Relaxed crystal structures

Nb2Te (P4/nmm), relaxed in vdW-DF3-opt2:
{"group": "P4/nmm", "origin": 2, "cell": {"a": 3.47, "c": 10.643}, "sites": [["Nb", "2c", 0.25, 0.25, 0.0704], ["Nb", "2c", 0.25, 0.25, 0.7823], ["Te", "2c", 0.25, 0.25, 0.3565]]}

Pb2Bi2Te5 (P-3m1), relaxed in vdW-DF3-opt2:
{"group": "P-3m1", "cell": {"a": 4.482, "c": 18.135}, "sites": [["Pb", "2c", 0, 0, 0.3387], ["Bi", "2d", "1/3", "2/3", 0.1097], ["Te", "1a", 0, 0, 0], ["Te", "2d", "1/3", "2/3", 0.4274], ["Te", "2d", "1/3", "2/3", 0.7966]]}

Pb2Bi2Te5 (P-3m1), relaxed in vdW-DF3-opt2:
{"group": "P-3m1", "cell": {"a": 4.497, "c": 17.74}, "sites": [["Pb", "2d", "1/3", "2/3", 0.1094], ["Bi", "2c", 0, 0, 0.3314], ["Te", "1a", 0, 0, 0], ["Te", "2d", "1/3", "2/3", 0.4261], ["Te", "2d", "1/3", "2/3", 0.7819]]}
